Relaxed structures from a DFT study of Co on B's site in BN (F-43m)

They can include metastable forms and reference structures, such as a clean host or a free molecule. Learned potentials proposed many of the starting structures, and made any amorphous part.

A periodic cell (B127CoN128, net moment 2 μB), relaxed in r2SCAN:
256
Lattice="-7.2192 7.2192 7.2192 7.2192 -7.2192 7.2192 7.2192 7.2192 -7.2192" pbc="T T T"
N 6.321 6.321 -4.525
B 3.613 3.614 -3.613
B 5.416 5.417 -3.616
N 4.52 2.713 -2.712
N 8.121 2.701 -2.702
N 2.713 4.521 -2.712
N 6.319 4.514 -2.71
N 4.514 6.32 -2.71
N 2.701 8.122 -2.702
B 3.626 1.817 -1.81
B 7.219 1.803 -1.802
B 10.822 1.805 -1.804
B 1.816 3.627 -1.81
B 5.42 3.616 -1.807
B 9.022 3.609 -1.802
B 3.615 5.421 -1.807
B 7.22 5.416 -1.807
B 1.803 7.22 -1.802
B 5.416 7.22 -1.807
B 3.608 9.022 -1.802
B 1.805 10.823 -1.804
N 1.043 1.043 -0.992
N 4.517 0.906 -0.904
N 8.12 0.902 -0.901
N 11.717 0.904 -0.9
N 2.745 2.745 -0.905
N 6.318 2.71 -0.903
N 9.92 2.711 -0.901
N 0.905 4.518 -0.904
N 4.524 4.524 -0.903
N 8.119 4.515 -0.903
N 2.709 6.319 -0.903
N 6.319 6.32 -0.904
N 0.901 8.12 -0.901
N 4.514 8.12 -0.903
N 2.71 9.92 -0.901
N 0.904 11.718 -0.9
Co -0.001 0 0
B 3.618 0 0
B 7.219 0 0
B 10.819 0 0
B 5.417 1.807 0
B 9.02 1.807 0.001
B 1.85 1.85 -0.011
B -0.001 3.618 0
B 3.627 3.628 -0.002
B 7.219 3.612 0
B 1.807 5.418 0
B 5.42 5.42 -0.001
B -0.001 7.219 0
B 3.612 7.219 0
B 1.807 9.02 0.001
B -0.001 10.82 0
N 8.12 -0.902 0.901
N 2.72 0.904 0.901
N 6.317 0.902 0.901
N 9.92 0.906 0.904
N 0.904 2.72 0.901
N 4.517 2.711 0.902
N 8.119 2.71 0.903
N 2.71 4.518 0.902
N 6.318 4.515 0.904
N 0.901 6.318 0.901
N 4.514 6.318 0.904
N -0.903 8.12 0.901
N 2.709 8.12 0.903
N 0.905 9.92 0.904
B 7.219 -1.803 1.803
B 10.822 -1.805 1.804
B 1.839 -0.019 1.818
B 5.417 -0.001 1.805
B 9.02 0.001 1.805
B 12.598 0.019 1.818
B -0.019 1.84 1.818
B 3.615 1.805 1.804
B 7.218 1.803 1.803
B 10.811 1.817 1.81
B 1.805 3.616 1.804
B 5.415 3.609 1.803
B 9.017 3.616 1.807
B -0.002 5.417 1.805
B 3.608 5.416 1.803
B 7.218 5.416 1.808
B -1.804 7.22 1.803
B 1.803 7.218 1.803
B 5.416 7.218 1.808
B 0 9.021 1.805
B 3.615 9.018 1.807
B 1.816 10.812 1.81
B 0.018 12.599 1.818
N 4.52 -2.713 2.712
N 8.121 -2.701 2.703
N 2.733 -0.91 2.727
N 6.318 -0.902 2.707
N 9.922 -0.901 2.708
N 0.897 0.898 2.694
N 4.515 0.901 2.708
N 8.12 0.902 2.707
N 11.704 0.91 2.727
N -0.911 2.734 2.727
N 2.705 2.706 2.704
N 6.316 2.701 2.702
N 9.917 2.713 2.712
N 0.9 4.516 2.708
N 4.508 4.509 2.703
N 8.118 4.514 2.711
N -0.903 6.318 2.707
N 2.701 6.317 2.702
N 6.315 6.316 2.712
N -2.702 8.122 2.703
N 0.902 8.12 2.707
N 4.514 8.119 2.711
N -0.901 9.923 2.708
N 2.713 9.917 2.712
N 0.909 11.705 2.727
B 3.613 -3.614 3.614
B 7.222 -3.599 3.602
B 1.812 -1.812 3.618
B 5.418 -1.805 3.612
B 9.023 -1.8 3.607
B -0.001 0 3.601
B 3.62 -0.003 3.617
B 7.219 0 3.61
B 10.818 0.003 3.617
B -1.813 1.812 3.617
B 1.802 1.802 3.603
B 5.414 1.8 3.607
B 9.019 1.805 3.612
B -3.614 3.614 3.614
B -0.004 3.62 3.617
B 3.605 3.605 3.606
B 7.215 3.599 3.602
B -1.805 5.419 3.612
B 1.8 5.414 3.607
B 5.406 5.407 3.602
B -3.6 7.222 3.602
B -0.001 7.219 3.61
B 3.598 7.216 3.602
B -1.801 9.024 3.607
B 1.804 9.02 3.612
B 0.003 10.818 3.617
N 4.513 -4.513 4.516
N 8.129 -4.486 4.493
N 2.71 -2.711 4.517
N 6.318 -2.703 4.512
N 0.903 -0.903 4.508
N 4.517 -0.902 4.517
N 8.121 -0.901 4.512
N -0.904 0.903 4.508
N 2.704 0.899 4.509
N 6.316 0.901 4.512
N -2.711 2.711 4.517
N 0.899 2.705 4.509
N 4.505 2.698 4.508
N 8.119 2.703 4.512
N -4.514 4.513 4.516
N -0.903 4.518 4.517
N 2.698 4.506 4.508
N 6.309 4.485 4.493
N -2.704 6.318 4.512
N 0.9 6.317 4.512
N 4.485 6.309 4.493
N -4.486 8.129 4.493
N -0.902 8.121 4.512
N 2.703 8.12 4.512
B 7.237 -5.38 5.402
B 5.413 -3.604 5.415
B 3.61 -1.803 5.417
B 7.22 -1.802 5.415
B 1.802 -0.001 5.412
B 5.415 -0.001 5.417
B -0.002 1.803 5.412
B 3.603 1.799 5.412
B 7.218 1.802 5.415
B -1.804 3.611 5.417
B 1.798 3.603 5.412
B 5.402 3.593 5.41
B -3.604 5.414 5.415
B -0.001 5.416 5.417
B 3.592 5.403 5.41
B 7.2 5.38 5.402
B -5.38 7.238 5.402
B -1.802 7.22 5.415
B 1.801 7.218 5.415
B 5.379 7.2 5.402
N 6.175 6.176 6.227
N 6.314 -4.499 6.319
N 4.508 -2.701 6.318
N 2.704 -0.901 6.316
N 6.317 -0.901 6.318
N 0.899 0.899 6.315
N 4.509 0.9 6.317
N -0.901 2.704 6.316
N 2.694 2.695 6.316
N 6.313 2.701 6.316
N -2.702 4.508 6.318
N 0.9 4.509 6.317
N 4.473 4.474 6.314
N -4.499 6.315 6.319
N -0.902 6.317 6.318
N 2.701 6.314 6.316
B 5.368 -5.369 7.231
B 3.591 -3.591 7.222
B 1.798 -1.799 7.22
B 5.411 -1.801 7.22
B -0.001 0 7.219
B 3.606 0 7.219
B -1.799 1.799 7.22
B 1.798 1.799 7.219
B 5.411 1.801 7.219
B -3.592 3.591 7.222
B -0.001 3.607 7.219
B 3.591 3.591 7.217
B -5.369 5.369 7.231
B -1.802 5.412 7.22
B 1.801 5.412 7.219
B 5.368 5.369 7.208
N 4.473 -4.474 8.125
N 2.694 -2.695 8.123
N 6.313 -2.701 8.123
N 0.899 -0.899 8.124
N 4.509 -0.9 8.122
N -0.9 0.899 8.124
N 2.704 0.901 8.123
N -2.696 2.695 8.123
N 0.9 2.704 8.123
N 4.508 2.701 8.121
N -4.475 4.474 8.125
N -0.901 4.509 8.122
N 2.701 4.508 8.121
N 6.314 4.499 8.12
N -2.702 6.314 8.123
N 4.498 6.315 8.12
N 6.175 -6.176 8.212
N -6.176 6.176 8.212
B 5.402 -3.593 9.029
B 3.603 -1.799 9.026
B 1.802 0.001 9.027
B 0 1.803 9.027
B 3.61 1.803 9.022
B -1.799 3.603 9.026
B 1.803 3.611 9.022
B 5.413 3.604 9.023
B -3.593 5.403 9.029
N 4.505 -2.698 9.931
N 2.704 -0.899 9.93
N 0.903 0.903 9.931
N -0.9 2.705 9.93
N 2.71 2.711 9.922
N 4.513 4.513 9.923
B 1.802 -1.802 10.836
B -0.001 0 10.838
B -1.803 1.802 10.836
B 1.812 1.812 10.821
N 0.897 -0.898 11.745
N -0.898 0.898 11.745

A periodic cell (B127CoN128, charge -1, net moment 3 μB), relaxed in r2SCAN:
256
Lattice="-7.2192 7.2192 7.2192 7.2192 -7.2192 7.2192 7.2192 7.2192 -7.2192" pbc="T T T"
B 7.251 5.39 -5.39
B 5.39 7.252 -5.39
N 4.517 4.517 -4.517
N 8.13 4.476 -4.475
N 6.32 6.32 -4.507
N 4.475 8.13 -4.475
B 3.617 3.618 -3.617
B 7.226 3.597 -3.597
B 5.42 5.421 -3.614
B 3.597 7.227 -3.597
N 4.523 2.715 -2.715
N 8.123 2.696 -2.696
N 2.715 4.523 -2.715
N 6.32 4.512 -2.705
N 4.512 6.321 -2.705
N 2.696 8.123 -2.696
B 3.623 1.816 -1.816
B 7.221 1.801 -1.801
B 10.833 1.798 -1.798
B 1.815 3.623 -1.816
B 5.42 3.615 -1.807
B 9.026 3.604 -1.798
B 3.615 5.421 -1.807
B 7.221 5.415 -1.805
B 1.8 7.221 -1.801
B 5.414 7.222 -1.805
B 3.603 9.027 -1.798
B 1.798 10.833 -1.798
N 1.045 1.046 -1.046
N 4.515 0.906 -0.905
N 8.121 0.9 -0.9
N 11.726 0.899 -0.898
N 2.743 2.744 -0.911
N 6.318 2.707 -0.902
N 9.924 2.707 -0.898
N 0.905 4.516 -0.905
N 4.522 4.523 -0.904
N 8.121 4.512 -0.901
N 2.707 6.318 -0.902
N 6.319 6.319 -0.902
N 0.899 8.121 -0.9
N 4.511 8.122 -0.901
N 2.706 9.925 -0.898
N 0.898 11.727 -0.898
Co -0.001 0 0
B 3.606 0 0
B 7.219 0 0
B 10.831 0 0
B 1.828 1.829 -0.032
B 5.413 1.805 -0.002
B 9.024 1.805 0.003
B -0.001 3.607 0
B 3.621 3.622 -0.008
B 7.219 3.61 0
B 1.804 5.414 -0.002
B 5.418 5.418 -0.002
B -0.001 7.219 0
B 3.609 7.219 0
B 1.804 9.025 0.003
B -0.001 10.832 0
N 4.515 -0.906 0.906
N 8.121 -0.9 0.9
N 11.726 -0.899 0.899
N 2.711 0.899 0.899
N 6.316 0.9 0.9
N 9.922 0.906 0.906
N 0.898 2.712 0.899
N 4.513 2.707 0.899
N 8.119 2.707 0.903
N -0.906 4.516 0.906
N 2.706 4.514 0.899
N 6.316 4.512 0.901
N 0.899 6.317 0.9
N 4.511 6.317 0.901
N -0.901 8.121 0.9
N 2.707 8.12 0.903
N 0.905 9.923 0.906
N -0.899 11.727 0.899
N 1.045 -1.046 1.046
N -1.046 1.046 1.046
B 3.623 -1.816 1.816
B 7.221 -1.801 1.801
B 10.833 -1.798 1.799
B 1.828 -0.033 1.829
B 5.413 -0.002 1.805
B 9.024 0.002 1.805
B -0.033 1.829 1.829
B 3.605 1.798 1.799
B 7.216 1.801 1.801
B 10.815 1.816 1.816
B -1.817 3.623 1.816
B 1.798 3.605 1.799
B 5.411 3.604 1.799
B 9.017 3.615 1.808
B -0.003 5.414 1.805
B 3.603 5.412 1.799
B 7.216 5.415 1.806
B -1.802 7.221 1.801
B 1.8 7.217 1.801
B 5.414 7.217 1.806
B 0.002 9.025 1.805
B 3.615 9.018 1.808
B -1.799 10.833 1.799
B 1.815 10.815 1.816
N 4.523 -2.715 2.715
N 8.123 -2.696 2.697
N 2.743 -0.911 2.744
N 6.318 -0.902 2.708
N 9.924 -0.898 2.707
N 0.898 0.899 2.712
N 4.513 0.898 2.707
N 8.119 0.903 2.708
N -0.912 2.744 2.744
N 2.701 2.702 2.702
N 6.314 2.696 2.697
N 9.914 2.715 2.715
N -2.716 4.523 2.715
N 0.898 4.514 2.707
N 4.503 4.504 2.696
N 8.117 4.512 2.706
N -0.903 6.318 2.708
N 2.696 6.315 2.697
N 6.313 6.314 2.704
N -2.697 8.123 2.697
N 0.902 8.12 2.708
N 4.512 8.118 2.706
N -0.899 9.925 2.707
N 2.715 9.915 2.715
B 3.617 -3.618 3.618
B 7.226 -3.597 3.597
B 1.815 -1.816 3.623
B 5.42 -1.808 3.615
B 9.026 -1.799 3.604
B -0.001 0 3.607
B 3.621 -0.008 3.622
B 7.219 0 3.61
B -1.817 1.816 3.623
B 1.798 1.798 3.605
B 5.411 1.799 3.604
B 9.017 1.808 3.615
B -3.618 3.618 3.618
B -0.008 3.622 3.622
B 3.601 3.602 3.602
B 7.211 3.597 3.597
B -1.808 5.421 3.615
B 1.798 5.412 3.604
B 5.403 5.403 3.596
B -3.598 7.227 3.597
B -0.001 7.219 3.61
B 3.597 7.211 3.597
B -1.799 9.027 3.604
B 1.807 9.018 3.615
N 4.517 -4.517 4.517
N 8.13 -4.476 4.476
N 2.715 -2.715 4.524
N 6.32 -2.705 4.512
N 0.905 -0.906 4.516
N 4.522 -0.904 4.523
N 8.121 -0.901 4.512
N -0.906 0.906 4.516
N 2.706 0.898 4.514
N 6.316 0.901 4.512
N -2.716 2.715 4.524
N 0.898 2.707 4.514
N 4.503 2.696 4.504
N 8.117 2.705 4.512
N -4.518 4.517 4.517
N -0.905 4.523 4.523
N 2.695 4.504 4.504
N 6.308 4.476 4.476
N -2.706 6.321 4.512
N 0.9 6.317 4.512
N 4.475 6.308 4.476
N -4.476 8.13 4.476
N -0.901 8.122 4.512
N 2.705 8.118 4.512
B 7.251 -5.39 5.391
B 5.42 -3.614 5.421
B 3.615 -1.808 5.421
B 7.221 -1.805 5.415
B 1.804 -0.002 5.414
B 5.418 -0.002 5.419
B -0.003 1.805 5.414
B 3.603 1.799 5.412
B 7.216 1.805 5.415
B -1.808 3.615 5.421
B 1.798 3.604 5.412
B 5.403 3.596 5.403
B -3.615 5.421 5.421
B -0.003 5.418 5.419
B 3.595 5.403 5.403
B 7.186 5.39 5.391
B -1.806 7.222 5.415
B 1.805 7.217 5.415
B 5.39 7.187 5.391
B -5.391 7.252 5.391
N 6.173 6.173 6.174
N 6.32 -4.507 6.321
N 4.512 -2.705 6.321
N 2.707 -0.902 6.319
N 6.319 -0.902 6.319
N 0.899 0.9 6.317
N 4.511 0.901 6.317
N -0.903 2.707 6.319
N 2.696 2.696 6.315
N 6.313 2.704 6.314
N -2.706 4.512 6.321
N 0.9 4.512 6.317
N 4.475 4.476 6.308
N -4.508 6.32 6.321
N -0.903 6.319 6.319
N 2.703 6.314 6.314
B 3.597 -3.597 7.227
B 1.8 -1.801 7.222
B 5.414 -1.805 7.222
B -0.001 0 7.219
B 3.609 0 7.219
B -1.802 1.801 7.222
B 1.8 1.801 7.217
B 5.414 1.805 7.217
B -3.598 3.597 7.227
B -0.001 3.61 7.219
B 3.597 3.597 7.212
B -1.806 5.415 7.222
B 1.805 5.415 7.217
B 5.39 5.39 7.187
B 5.39 -5.39 7.252
B -5.391 5.39 7.252
N 4.475 -4.476 8.13
N 2.696 -2.696 8.124
N 0.899 -0.9 8.122
N 4.511 -0.901 8.122
N -0.901 0.9 8.122
N 2.707 0.903 8.12
N -2.697 2.696 8.124
N 0.902 2.707 8.12
N 4.512 2.705 8.118
N -4.476 4.476 8.13
N -0.901 4.512 8.122
N 2.705 4.512 8.118
B 3.603 -1.799 9.027
B 1.804 0.002 9.025
B 0.002 1.805 9.025
B 3.615 1.808 9.018
B -1.799 3.604 9.027
B 1.807 3.615 9.018
N 2.706 -0.898 9.925
N 0.905 0.906 9.923
N -0.899 2.707 9.925
N 2.715 2.715 9.915
B 1.798 -1.798 10.833
B -0.001 0 10.832
B -1.799 1.798 10.833
B 1.815 1.816 10.815
N 0.898 -0.899 11.727
N -0.899 0.899 11.727
